Relaxed point defects in BaTa6O16 (Amm2)

Each is one defect in a periodic cell, named by the atoms that it adds and removes. Nearby atoms may have rearranged, and its site needn't be the most stable one. Unless it was free, the lattice is the bulk crystal's, which may come from another functional.

Sn in place of one Ta atom (Ba3O48SnTa17, charge +1), loosely relaxed in r2SCAN:
69
Lattice="-3.8817 -5.1418 7.5622 -3.8817 5.1418 7.5622 -11.6452 0 0" pbc="T T T"
O -11.656 -0.018 2.828
O -3.889 0.042 2.796
O -7.774 0.072 2.769
Ta -5.851 -0.05 2.919
Ta -9.731 -0.011 2.922
Ta -1.972 0.006 2.943
O -9.659 -1.29 4.419
O -5.838 -1.284 4.435
O -9.722 1.243 4.443
O -5.817 1.239 4.442
O -13.633 -1.238 4.476
O -13.562 1.294 4.471
Ta -9.596 -3.25 5.027
Ta -9.717 3.217 5.043
Ta -5.83 3.221 5.004
O -11.613 -3.337 5.141
Ta -13.399 -3.177 5.069
Ta -13.61 3.212 5.081
O -7.783 3.302 5.29
O -3.867 3.293 5.325
O -7.766 -3.323 5.378
O -11.682 3.417 5.381
O -11.643 -0.082 6.067
O -7.736 -0.12 6.099
Ta -9.657 -0.036 6.119
O -3.868 -0.046 6.101
Ta -5.77 0.086 6.127
O -4.503 -2.856 6.205
Ta -13.544 0.026 6.175
O -13.56 -2.104 6.749
O -9.754 -2.097 6.722
O -9.73 1.99 6.701
O -5.787 2.045 6.741
O -5.622 -2.034 6.802
O -13.598 2.022 6.781
Ba -11.666 -5.103 7.58
Ba -7.718 5.106 7.557
Ba -3.937 5.054 7.604
O -13.556 -0.019 8.21
O -9.685 -0.04 8.154
O -5.862 0.007 8.206
O -7.693 -1.99 8.62
O -7.769 2.094 8.588
O -11.61 -2.004 8.75
O -11.653 2.003 8.723
O -15.497 -1.885 8.796
Ta -9.595 -1.949 8.804
Ta -9.743 1.867 8.762
O -15.554 1.977 8.82
Ta -13.495 -1.926 8.861
Ta -13.626 1.884 8.858
Ta -5.902 1.893 8.874
O -9.668 -3.864 8.965
O -13.642 -3.842 8.988
Ta -5.722 -1.864 8.961
O -13.581 3.818 9.01
O -9.725 3.818 9.004
O -5.783 -3.79 9.056
O -5.827 3.837 9.051
O -9.534 1.323 10.551
O -9.637 -1.596 10.703
O -13.499 1.489 10.742
O -13.591 -1.564 10.756
O -5.833 -1.466 10.809
O -6.04 1.589 10.786
Sn -9.783 1.816 12.397
O -9.67 -0.08 13.194
O -13.586 0.005 13.262
O -17.612 0.149 13.254

Lu in place of one Ta atom (Ba3LuO48Ta17, charge -2), loosely relaxed in r2SCAN:
69
Lattice="-3.8817 -5.1418 7.5622 -3.8817 5.1418 7.5622 -11.6452 0 0" pbc="T T T"
Ba -11.643 0.002 0.014
Ba -7.742 0.005 0.022
Ba -3.908 0.004 0.007
O -11.653 -0.009 2.791
O -7.762 -0.007 2.825
O -3.877 -0.009 2.787
Ta -9.702 -0.002 2.975
Ta -5.821 -0.003 2.992
Ta -1.946 -0.002 2.967
O -9.711 -1.358 4.354
O -13.634 -1.293 4.433
O -13.635 1.288 4.43
O -9.712 1.352 4.353
O -5.772 -1.289 4.472
O -5.771 1.282 4.469
Ta -13.587 -3.234 5.042
Ta -9.7 -3.238 5.026
Ta -5.817 -3.237 5.031
Ta -13.591 3.225 5.044
Ta -9.704 3.23 5.026
Ta -5.821 3.227 5.032
O -3.88 -3.366 5.338
O -11.656 -3.338 5.291
O -7.753 -3.335 5.296
O -11.657 3.336 5.293
O -7.755 3.332 5.299
O -3.881 3.364 5.339
O -11.795 0.005 5.953
O -7.613 0.005 5.982
O -3.881 0.004 5.983
Ta -13.599 -0.006 6.194
Lu -9.705 -0.006 6.184
Ta -5.808 -0.006 6.21
O -9.707 -2.259 6.827
O -13.61 -2.057 6.776
O -5.798 -2.06 6.799
O -13.61 2.052 6.775
O -5.796 2.056 6.797
O -9.705 2.251 6.825
O -13.618 -0.003 8.233
O -5.789 -0.003 8.264
O -9.705 -0.002 8.387
O -15.529 -2.022 8.797
O -11.653 -2.001 8.773
O -7.757 -2.004 8.774
Ta -9.71 -1.92 8.812
Ta -5.828 -1.924 8.847
Ta -9.707 1.917 8.81
Ta -5.825 1.921 8.843
O -15.528 2.016 8.795
O -11.651 1.992 8.771
O -7.756 1.997 8.771
Ta -13.59 -1.917 8.859
Ta -13.587 1.913 8.857
O -13.58 -3.846 9.001
O -5.83 -3.85 9.011
O -13.578 3.841 8.998
O -5.831 3.846 9.007
O -9.706 -3.853 9.073
O -9.708 3.848 9.069
O -13.585 -1.457 10.728
O -13.583 1.453 10.727
O -9.691 -1.556 10.76
O -5.838 -1.521 10.756
O -5.837 1.517 10.754
O -9.688 1.551 10.759
O -17.456 -0.002 13.29
O -13.589 -0.003 13.262
O -9.714 -0.003 13.295

Lu in place of one Ta atom (Ba3LuO48Ta17), loosely relaxed in r2SCAN:
69
Lattice="-3.8817 -5.1418 7.5622 -3.8817 5.1418 7.5622 -11.6452 0 0" pbc="T T T"
Ba -3.918 0.002 0.002
O -11.632 0.048 2.76
O -7.743 0.076 2.845
O -3.847 0.104 2.84
Ta -9.705 0.016 2.938
Ta -1.935 -0.028 2.925
Ta -5.825 0.081 2.952
O -9.657 -1.319 4.333
O -9.751 1.397 4.331
O -13.535 -1.324 4.435
O -5.737 -1.223 4.462
O -13.412 1.163 4.516
O -5.719 1.292 4.511
Ta -9.742 -3.217 4.851
Ta -13.613 -3.309 5.021
Ta -13.589 3.167 5.029
Ta -9.718 3.314 5.006
O -11.652 -3.402 5.137
Ta -5.867 -3.189 5.052
Ta -5.803 3.243 5.125
O -3.917 -3.356 5.223
O -7.734 3.315 5.239
O -11.677 3.371 5.281
O -7.843 -3.215 5.422
O -3.841 3.303 5.471
O -7.556 -0.132 6.135
O -3.724 -0.097 6.131
Ta -13.566 -0.148 6.162
Ta -5.774 0.003 6.171
Lu -9.57 0.223 6.157
O -11.446 -0.815 6.369
O -10.387 -1.843 6.745
O -13.457 1.907 6.731
O -13.635 -2.193 6.781
O -5.727 -2.065 6.772
O -5.803 2.03 6.788
O -9.701 2.351 6.819
Ba -15.518 -5.039 7.563
O -13.531 -0.051 8.194
O -5.764 -0.015 8.246
O -9.665 0.08 8.4
O -7.859 -1.993 8.52
Ta -13.567 1.916 8.748
O -15.495 2.001 8.722
O -11.628 2.084 8.717
O -15.595 -2.004 8.815
Ta -5.973 -1.937 8.803
O -7.74 2.048 8.75
Ta -13.715 -1.917 8.885
Ta -5.814 1.882 8.856
Ta -9.698 1.969 8.852
O -5.861 -3.853 8.986
O -13.54 -3.833 8.981
O -9.721 -3.747 9.016
O -11.693 -1.894 9.017
Ta -9.838 -1.778 8.989
O -13.577 3.842 8.974
O -5.792 3.827 9.021
O -9.666 3.913 9.095
O -5.996 -1.653 10.742
O -13.696 -1.394 10.73
O -13.514 1.414 10.653
O -5.848 1.457 10.72
O -9.545 -1.5 10.83
O -9.802 1.612 10.771
O -13.568 0.041 13.227
O -17.474 -0.031 13.251
O -9.732 0.022 13.287
Ba -15.502 -0.005 15.112

Lu in place of one Ta atom (Ba3LuO48Ta17, charge +2), loosely relaxed in r2SCAN:
69
Lattice="-3.8817 -5.1418 7.5622 -3.8817 5.1418 7.5622 -11.6452 0 0" pbc="T T T"
O -11.663 -0.21 2.758
O -7.786 0.029 2.799
O -3.898 0.036 2.818
Ta -1.959 0.023 2.933
Ta -9.717 0.047 2.951
Ta -5.834 0.069 2.997
O -9.72 -1.284 4.437
O -13.59 -1.232 4.475
O -5.889 -1.146 4.481
O -9.786 1.25 4.478
O -13.576 1.274 4.456
O -5.844 1.317 4.489
Ta -9.713 -3.249 4.941
Ta -13.43 -3.218 5.002
Ta -13.628 3.248 5.026
Ta -9.753 3.295 4.954
Ta -5.889 3.283 5.083
O -7.901 -3.453 5.158
Lu -5.863 -3.158 5.151
O -11.687 3.343 5.297
O -7.832 3.322 5.322
O -3.893 3.23 5.359
O -11.646 -3.278 5.456
Ta -9.767 -0.144 6.143
Ta -13.663 0.006 6.139
O -7.819 0.109 6.134
O -11.667 0.015 6.165
Ta -5.911 0.049 6.19
O -3.916 0.147 6.165
O -13.826 -2.111 6.705
O -9.69 -2.051 6.753
O -13.479 2.056 6.81
O -9.75 2.12 6.803
O -5.961 2.083 6.848
O -5.799 -1.93 6.851
Ba -7.813 -4.961 7.539
Ba -11.668 -4.995 7.573
Ba -15.518 4.919 7.622
O -13.574 -0.008 8.189
O -9.668 -0.001 8.219
O -5.934 0.064 8.282
O -11.708 -2.044 8.642
Ta -9.781 1.954 8.637
O -15.455 2.124 8.617
O -7.823 -2.049 8.762
O -15.588 -1.858 8.838
Ta -13.719 -1.908 8.796
Ta -13.489 1.908 8.819
Ta -9.821 -1.885 8.896
Ta -5.936 -1.87 8.881
Ta -5.613 1.92 8.863
O -13.705 -3.843 9.017
O -9.745 -3.809 9.04
O -5.759 -3.816 9.033
O -13.429 3.795 9.016
O -9.675 3.808 9.029
O -6.022 3.782 9.018
O -11.532 1.771 9.192
O -7.917 1.77 9.54
O -13.565 -1.5 10.694
O -17.069 1.539 10.728
O -13.811 1.49 10.681
O -5.908 -1.468 10.774
O -9.796 -1.443 10.765
O -8.127 1.002 10.786
O -7.711 1.838 11.913
O -13.679 -0.013 13.223
O -17.565 0.081 13.236
O -9.653 -0.105 13.409

Lu in place of one Ta atom (Ba3LuO48Ta17, charge +1, atomic moments summing to 0.9 μB), loosely relaxed in r2SCAN:
69
Lattice="-3.8817 -5.1418 7.5622 -3.8817 5.1418 7.5622 -11.6452 0 0" pbc="T T T"
O -11.658 -0.135 2.77
O -3.897 -0.008 2.809
O -7.79 0.121 2.796
Ta -9.71 0.046 2.939
Ta -1.952 0.031 2.921
Ta -5.832 0.073 2.967
O -9.691 -1.285 4.431
O -5.927 -1.156 4.445
O -13.595 1.285 4.446
O -13.577 -1.232 4.466
O -9.787 1.247 4.461
O -5.818 1.318 4.466
Ta -9.743 3.284 4.924
Ta -13.388 -3.199 5.017
Ta -9.733 -3.239 4.986
Ta -13.613 3.259 4.988
Lu -5.999 -3.169 5.111
Ta -5.865 3.285 5.056
O -11.687 3.302 5.242
O -7.821 3.299 5.275
O -3.883 3.266 5.323
O -7.979 -3.466 5.449
O -11.616 -3.281 5.529
Ta -9.763 -0.103 6.143
Ta -13.651 0.032 6.145
O -11.672 0.023 6.102
O -7.809 0.111 6.113
O -3.909 0.119 6.106
Ta -5.891 0.048 6.171
O -13.793 -2.087 6.706
O -9.73 -1.99 6.756
O -5.795 -1.926 6.816
O -13.486 2.062 6.819
O -9.752 2.144 6.76
O -5.9 2.088 6.806
Ba -11.645 -5.08 7.59
Ba -15.522 4.916 7.597
Ba -7.83 5.115 7.566
O -13.567 -0.019 8.184
O -9.73 0.004 8.199
O -5.876 0.048 8.244
Ta -9.653 1.967 8.595
O -11.709 -2.085 8.657
O -15.475 2.046 8.706
O -7.827 -1.993 8.75
O -15.586 -1.91 8.829
Ta -13.72 -1.923 8.776
Ta -5.951 -1.875 8.835
Ta -13.456 1.885 8.846
Ta -5.711 1.93 8.834
Ta -9.832 -1.879 8.871
O -13.701 -3.864 8.973
O -9.699 -3.806 8.999
O -5.807 -3.818 9.005
O -7.823 1.905 9.021
O -13.446 3.787 9.039
O -9.771 3.829 9.049
O -5.913 3.833 9.01
O -11.519 1.774 9.201
O -13.555 -1.498 10.665
O -5.897 -1.456 10.74
O -9.788 -1.417 10.744
O -13.753 1.479 10.731
O -5.548 1.572 10.752
O -8.23 1.049 11.32
O -7.726 1.783 12.359
O -13.704 -0.05 13.205
O -17.5 0.069 13.237
O -9.698 -0.12 13.415

Ti in place of one Ta atom (Ba3O48Ta17Ti, charge +1), loosely relaxed in r2SCAN:
69
Lattice="-3.8817 -5.1418 7.5622 -3.8817 5.1418 7.5622 -11.6452 0 0" pbc="T T T"
O -11.653 -0.041 2.819
O -7.773 0.014 2.762
O -3.884 0.018 2.79
Ta -5.839 -0.078 2.937
Ta -9.72 -0.011 2.928
Ta -1.961 -0.013 2.938
O -9.667 -1.278 4.436
O -5.846 -1.266 4.449
O -5.828 1.261 4.422
O -13.629 -1.246 4.477
O -9.714 1.25 4.452
O -13.574 1.285 4.463
Ti -5.961 -3.32 4.908
Ta -9.593 -3.232 5.025
Ta -5.822 3.252 4.999
Ta -13.391 -3.185 5.065
Ta -13.603 3.204 5.079
Ta -9.706 3.222 5.06
O -11.603 -3.327 5.172
O -7.739 -3.305 5.34
O -7.773 3.329 5.294
O -3.87 3.322 5.344
O -11.68 3.419 5.374
O -4.505 -2.878 6.093
O -11.646 -0.081 6.08
O -7.744 -0.123 6.115
O -3.876 -0.056 6.105
Ta -9.684 -0.012 6.145
Ta -5.799 0.08 6.094
Ta -13.569 0.016 6.173
O -13.567 -2.107 6.749
O -9.74 -2.09 6.732
O -5.63 -2.136 6.722
O -9.72 2.001 6.728
O -5.808 2.047 6.731
O -13.592 2.019 6.769
Ba -11.649 -5.113 7.581
Ba -7.724 -5.117 7.551
Ba -3.931 5.118 7.585
O -13.565 -0.019 8.21
O -9.693 -0.029 8.19
O -5.839 -0.024 8.17
O -7.687 -2.019 8.593
O -11.648 1.989 8.736
O -7.772 1.992 8.665
O -11.612 -1.996 8.752
Ta -9.605 -1.958 8.806
O -15.502 -1.925 8.761
Ta -9.73 1.867 8.831
O -15.546 1.951 8.795
Ta -13.502 -1.918 8.867
Ta -5.732 -1.872 8.948
Ta -13.612 1.89 8.855
Ta -5.872 1.878 8.858
O -9.68 -3.861 8.984
O -13.622 -3.839 9.007
O -13.596 3.821 8.996
O -9.695 3.817 8.979
O -5.836 3.824 9.022
O -5.784 -3.804 9.062
O -9.613 -1.57 10.699
O -13.514 1.507 10.74
O -9.62 1.481 10.706
O -13.6 -1.565 10.763
O -5.835 -1.492 10.792
O -5.969 1.58 10.775
O -9.683 -0.011 13.128
O -17.597 0.138 13.247
O -13.573 0.022 13.258

Ti in place of one Ta atom (Ba3O48Ta17Ti, charge -2, atomic moments summing to 0.8 μB), loosely relaxed in r2SCAN:
69
Lattice="-3.8817 -5.1418 7.5622 -3.8817 5.1418 7.5622 -11.6452 0 0" pbc="T T T"
Ba -7.773 -0.003 0.036
Ba -11.63 -0.005 0.051
O -11.651 0.036 2.832
O -7.756 0.038 2.828
O -3.883 0.032 2.814
Ti -9.692 0.001 2.922
Ta -5.852 0.005 2.926
Ta -1.9 0.004 2.944
O -9.705 -1.256 4.445
O -13.599 -1.261 4.469
O -5.819 -1.261 4.461
O -13.598 1.265 4.477
O -9.704 1.262 4.453
O -5.815 1.266 4.469
Ta -13.586 -3.223 5.044
Ta -9.706 -3.207 5.028
Ta -5.822 -3.228 5.036
Ta -13.587 3.222 5.038
Ta -9.707 3.204 5.023
Ta -5.822 3.228 5.029
O -11.651 -3.322 5.34
O -7.76 -3.326 5.337
O -3.883 -3.327 5.347
O -11.653 3.302 5.329
O -7.759 3.307 5.327
O -3.884 3.31 5.337
O -11.654 0.006 6.107
Ta -9.715 0.006 6.089
O -7.76 0.007 6.107
O -3.887 0.005 6.101
Ta -13.596 0.004 6.189
Ta -5.833 0.005 6.16
O -13.591 -2.035 6.773
O -9.704 -2.032 6.76
O -5.825 -2.029 6.768
O -13.592 2.048 6.783
O -9.705 2.049 6.773
O -5.824 2.044 6.78
Ba -7.767 5.136 7.564
O -13.596 -0.003 8.219
O -9.698 -0.003 8.191
O -5.828 -0.003 8.218
O -15.536 -1.97 8.771
O -11.641 -1.964 8.768
O -7.764 -1.971 8.769
Ta -13.589 -1.942 8.847
Ta -9.709 -1.896 8.813
Ta -5.825 -1.91 8.833
O -15.535 1.938 8.797
O -11.64 1.927 8.795
Ta -9.706 1.895 8.819
O -7.763 1.942 8.796
Ta -5.82 1.91 8.838
Ta -13.585 1.943 8.85
O -13.585 -3.839 8.989
O -9.699 -3.833 8.976
O -5.832 -3.838 8.982
O -13.583 3.835 9.002
O -9.702 3.829 8.995
O -5.83 3.834 9
O -13.588 -1.521 10.744
O -9.698 -1.537 10.741
O -5.83 -1.54 10.748
O -13.589 1.524 10.755
O -9.698 1.539 10.754
O -5.83 1.542 10.76
O -17.47 -0.005 13.265
O -13.591 -0.006 13.259
O -9.699 -0.005 13.266

Ti in place of one Ta atom (Ba3O48Ta17Ti, charge -1), loosely relaxed in r2SCAN:
69
Lattice="-3.8817 -5.1418 7.5622 -3.8817 5.1418 7.5622 -11.6452 0 0" pbc="T T T"
Ba -3.879 0.003 0.018
Ba -11.626 0.004 0.062
Ba -7.781 0.009 0.05
O -11.64 -0.005 2.813
O -7.766 -0.002 2.807
O -3.881 -0.005 2.799
Ti -9.684 0.004 2.947
Ta -5.842 -0.001 2.936
Ta -1.896 -0.001 2.955
O -9.705 -1.254 4.441
O -9.706 1.253 4.44
O -13.598 -1.262 4.471
O -5.82 -1.263 4.462
O -13.598 1.261 4.47
O -5.818 1.262 4.461
Ta -13.584 -3.22 5.043
Ta -9.703 -3.207 5.029
Ta -5.824 -3.227 5.036
Ta -13.587 3.218 5.044
Ta -9.706 3.208 5.032
Ta -5.827 3.224 5.038
O -11.648 -3.323 5.33
O -7.762 -3.328 5.33
O -3.884 -3.329 5.337
O -11.651 3.326 5.334
O -7.763 3.329 5.332
O -3.885 3.332 5.339
O -11.655 0 6.089
Ta -9.718 -0.002 6.107
O -7.762 0.001 6.09
O -3.886 0 6.087
Ta -13.596 -0.002 6.198
Ta -5.835 -0.002 6.169
O -13.593 -2.044 6.775
O -9.705 -2.034 6.757
O -5.825 -2.035 6.768
O -13.593 2.041 6.773
O -9.705 2.034 6.756
O -5.824 2.034 6.767
O -13.595 -0.001 8.23
O -9.702 0 8.203
O -5.827 -0.001 8.226
O -11.641 1.973 8.748
O -7.765 1.981 8.749
O -15.534 -1.978 8.754
O -11.642 -1.976 8.75
O -7.765 -1.978 8.753
Ta -9.709 -1.899 8.832
Ta -5.824 -1.913 8.847
Ta -9.707 1.901 8.829
Ta -5.822 1.914 8.845
O -15.534 1.98 8.752
Ta -13.587 -1.941 8.861
Ta -13.585 1.947 8.858
O -13.589 -3.839 9.034
O -9.701 -3.831 9
O -5.825 -3.836 9.009
O -13.586 3.84 9.026
O -9.706 3.832 8.997
O -5.826 3.836 9.006
O -9.7 -1.538 10.748
O -9.699 1.539 10.747
O -13.589 -1.523 10.752
O -5.829 -1.541 10.755
O -13.587 1.524 10.75
O -5.829 1.542 10.753
O -17.47 0.001 13.261
O -13.595 0 13.258
O -9.695 0 13.263

V in place of one Ta atom (Ba3O48Ta17V), loosely relaxed in r2SCAN:
69
Lattice="-3.8817 -5.1418 7.5622 -3.8817 5.1418 7.5622 -11.6452 0 0" pbc="T T T"
O -11.651 -0.155 2.793
O -7.77 -0.129 2.793
O -3.883 -0.128 2.8
Ta -9.716 -0.012 2.934
Ta -1.952 -0.008 2.938
Ta -5.831 -0.038 2.977
O -5.829 1.225 4.447
O -13.577 1.271 4.439
O -9.731 1.254 4.444
O -9.685 -1.267 4.477
O -5.829 -1.329 4.486
O -13.605 -1.246 4.49
V -5.739 -3.262 4.892
Ta -13.492 -3.223 4.998
Ta -9.566 -3.243 4.986
Ta -13.597 3.244 5.033
Ta -9.71 3.232 5.029
Ta -5.835 3.255 5.074
O -7.671 -3.298 5.242
O -4.02 -3.287 5.238
O -11.629 -3.291 5.261
O -7.79 3.302 5.36
O -3.877 3.311 5.355
O -11.65 3.362 5.36
O -11.649 0.004 6.093
O -7.774 0.046 6.095
O -3.888 0.045 6.095
Ta -9.701 -0.078 6.17
Ta -5.824 -0.092 6.171
Ta -13.591 -0.02 6.166
O -13.635 -2.078 6.774
O -9.672 -2.086 6.776
O -5.828 -2.031 6.818
O -13.565 2.015 6.768
O -9.726 2.014 6.777
O -5.839 2.039 6.767
Ba -3.909 -4.952 7.527
Ba -7.736 -4.929 7.536
Ba -11.641 -4.993 7.552
O -13.583 -0.011 8.212
O -9.711 -0.035 8.221
O -5.827 0.01 8.227
O -11.652 -2.066 8.731
Ta -9.72 1.946 8.736
O -15.526 -2.025 8.793
O -7.772 -2.048 8.792
Ta -13.593 -1.879 8.848
Ta -5.83 -1.865 8.832
O -15.53 1.904 8.844
Ta -13.604 1.948 8.797
Ta -5.844 1.959 8.786
Ta -9.712 -1.904 8.883
O -11.633 1.872 8.894
O -7.78 1.866 8.888
O -9.698 3.838 8.931
O -13.582 3.858 8.914
O -5.84 3.875 8.908
O -13.599 -3.826 9.074
O -9.706 -3.848 9.087
O -5.814 -3.81 9.095
O -13.568 1.549 10.728
O -5.817 1.591 10.735
O -13.573 -1.51 10.756
O -9.736 -1.536 10.768
O -5.827 -1.491 10.768
O -9.68 1.543 10.819
O -17.506 0.047 13.245
O -13.561 0.019 13.245
O -9.712 -0.003 13.192

V in place of one Ta atom (Ba3O48Ta17V, charge +2), loosely relaxed in r2SCAN:
69
Lattice="-3.8817 -5.1418 7.5622 -3.8817 5.1418 7.5622 -11.6452 0 0" pbc="T T T"
O -11.649 -0.079 2.814
O -7.768 -0.015 2.763
O -3.881 -0.022 2.795
Ta -5.833 -0.106 2.942
Ta -9.712 -0.003 2.925
Ta -1.954 -0.015 2.941
O -9.671 -1.277 4.441
O -5.825 1.266 4.42
O -5.864 -1.271 4.466
O -13.621 -1.248 4.482
O -13.585 1.288 4.466
O -9.706 1.256 4.466
Ta -13.378 -3.189 5.047
Ta -9.609 -3.233 4.996
Ta -9.699 3.238 5.029
Ta -5.82 3.203 4.987
Ta -13.599 3.218 5.099
O -11.585 -3.317 5.2
O -7.686 -3.269 5.224
O -7.754 3.36 5.309
O -11.661 3.43 5.359
O -3.89 3.353 5.366
O -4.572 -2.858 6.014
O -11.645 -0.085 6.088
O -7.753 -0.106 6.121
O -3.882 -0.052 6.106
Ta -9.7 -0.044 6.142
Ta -5.818 0.059 6.102
Ta -13.587 0.012 6.167
O -5.67 -2.161 6.704
O -13.599 -2.12 6.746
O -9.692 -2.113 6.728
O -5.834 2.038 6.742
O -13.572 2.032 6.773
O -9.718 2.016 6.757
Ba -11.646 -5.061 7.582
Ba -3.929 -5.114 7.594
Ba -7.708 -5.037 7.569
O -13.568 -0.017 8.198
O -9.703 -0.043 8.192
O -5.832 -0.039 8.163
O -7.683 -2.038 8.601
O -11.612 -2.026 8.717
O -15.507 -1.948 8.749
Ta -9.741 1.882 8.744
Ta -9.606 -1.963 8.811
Ta -13.505 -1.908 8.844
O -15.546 1.919 8.816
Ta -13.627 1.905 8.843
O -11.639 1.918 8.849
O -7.785 1.899 8.784
Ta -5.872 1.888 8.845
O -9.675 -3.864 9.013
O -13.624 -3.832 9.025
Ta -5.735 -1.86 8.975
O -13.585 3.827 8.977
O -9.686 3.811 8.963
O -5.849 3.824 8.995
O -5.781 -3.798 9.087
O -9.622 -1.558 10.705
O -13.562 1.505 10.736
O -13.579 -1.545 10.754
O -5.839 -1.483 10.811
O -9.607 1.532 10.801
O -5.92 1.577 10.773
V -9.855 1.766 12.45
O -9.689 0.072 13.055
O -13.535 0.043 13.247
O -17.587 0.134 13.247

V in place of one Ta atom (Ba3O48Ta17V, charge -2, atomic moments summing to 1.8 μB), loosely relaxed in r2SCAN:
69
Lattice="-3.8817 -5.1418 7.5622 -3.8817 5.1418 7.5622 -11.6452 0 0" pbc="T T T"
Ba -7.76 0.015 0.035
Ba -3.894 -0.001 0.008
Ba -11.643 0 0.05
O -11.691 -0.007 2.83
O -7.717 -0.003 2.825
O -3.879 -0.005 2.788
V -9.701 -0.002 2.912
Ta -5.861 -0.001 2.919
Ta -1.902 -0.001 2.945
O -9.702 1.255 4.45
O -13.611 -1.262 4.489
O -9.704 -1.256 4.454
O -5.8 -1.26 4.475
O -13.609 1.262 4.488
O -5.801 1.262 4.473
Ta -13.586 -3.219 5.042
Ta -9.704 -3.198 5.028
Ta -5.819 -3.223 5.032
Ta -13.59 3.219 5.045
Ta -9.709 3.198 5.03
Ta -5.823 3.224 5.034
O -11.654 -3.314 5.323
O -7.756 -3.317 5.32
O -3.883 -3.327 5.344
O -11.655 3.316 5.324
O -7.758 3.319 5.316
O -3.884 3.33 5.34
O -11.654 0.003 6.127
Ta -9.711 -0.002 6.078
O -7.757 0.003 6.122
O -3.886 0.003 6.132
Ta -13.595 -0.002 6.199
Ta -5.827 0 6.164
O -13.588 -2.05 6.784
O -9.705 -2.047 6.762
O -5.825 -2.039 6.773
O -9.703 2.048 6.761
O -5.824 2.043 6.774
O -13.588 2.05 6.784
O -13.6 -0.001 8.225
O -9.695 0 8.192
O -5.83 0 8.224
O -15.539 -1.957 8.775
O -11.64 -1.95 8.774
O -7.764 -1.954 8.771
Ta -9.71 -1.893 8.815
Ta -5.828 -1.911 8.837
O -11.637 1.935 8.783
Ta -9.701 1.897 8.812
O -7.761 1.949 8.777
Ta -5.819 1.913 8.836
O -15.535 1.95 8.784
Ta -13.593 -1.947 8.855
Ta -13.582 1.95 8.853
O -13.59 -3.836 9.004
O -9.694 -3.824 8.976
O -5.834 -3.833 8.983
O -13.585 3.839 8.998
O -9.701 3.826 8.971
O -5.835 3.833 8.983
O -9.695 -1.54 10.748
O -9.693 1.545 10.748
O -13.591 -1.525 10.752
O -5.832 -1.545 10.758
O -13.587 1.529 10.752
O -5.833 1.546 10.757
O -13.589 0.001 13.248
O -17.469 0.001 13.266
O -9.701 0.001 13.257

V in place of one Ta atom (Ba3O48Ta17V, charge -4, atomic moments summing to 1.9 μB), loosely relaxed in r2SCAN:
69
Lattice="-3.8817 -5.1418 7.5622 -3.8817 5.1418 7.5622 -11.6452 0 0" pbc="T T T"
Ba -11.636 -0.01 0.04
Ba -7.755 -0.009 0.018
O -11.68 0.001 2.823
O -7.735 0.001 2.825
O -3.884 -0.001 2.808
V -9.705 0.002 2.882
Ta -5.871 0.001 2.917
Ta -1.901 0.001 2.933
O -13.601 -1.26 4.475
O -9.703 -1.263 4.491
O -5.819 -1.257 4.481
O -13.599 1.261 4.472
O -9.702 1.26 4.484
O -5.819 1.258 4.476
Ta -13.588 -3.222 5.046
Ta -9.707 -3.195 5.026
Ta -5.821 -3.227 5.033
Ta -13.586 3.226 5.043
Ta -9.706 3.2 5.026
Ta -5.819 3.234 5.03
O -11.653 -3.316 5.333
O -7.757 -3.324 5.334
O -3.884 -3.327 5.348
O -11.653 3.29 5.318
O -7.756 3.296 5.319
O -3.883 3.299 5.333
O -11.652 0.004 6.148
Ta -9.708 0.006 6.054
O -3.891 0.005 6.133
Ta -13.589 0.006 6.181
O -7.755 0.003 6.159
Ta -5.826 0.007 6.154
O -9.703 -2.073 6.795
O -13.588 -2.027 6.772
O -5.824 -2.04 6.787
O -13.589 2.037 6.771
O -5.823 2.048 6.785
O -9.703 2.079 6.79
Ba -7.784 5.132 7.569
O -13.601 0.003 8.199
O -9.692 0.003 8.189
O -5.827 0.003 8.22
Ta -13.588 -1.955 8.834
O -15.54 -1.934 8.829
O -11.636 -1.915 8.832
Ta -9.708 -1.89 8.798
O -7.762 -1.93 8.829
Ta -5.825 -1.909 8.825
O -15.539 1.94 8.822
O -11.636 1.921 8.825
Ta -9.705 1.894 8.803
O -7.762 1.941 8.823
Ta -5.821 1.913 8.831
Ta -13.585 1.959 8.839
O -13.579 -3.828 8.853
O -13.58 3.833 8.866
O -9.698 -3.825 8.976
O -5.84 -3.834 8.965
O -9.701 3.829 8.977
O -5.837 3.838 8.967
O -13.588 -1.535 10.751
O -9.694 -1.531 10.756
O -5.829 -1.537 10.759
O -13.589 1.536 10.752
O -9.696 1.539 10.757
O -5.83 1.545 10.762
O -17.468 -0.009 13.265
O -13.586 -0.012 13.264
O -9.706 -0.009 13.274
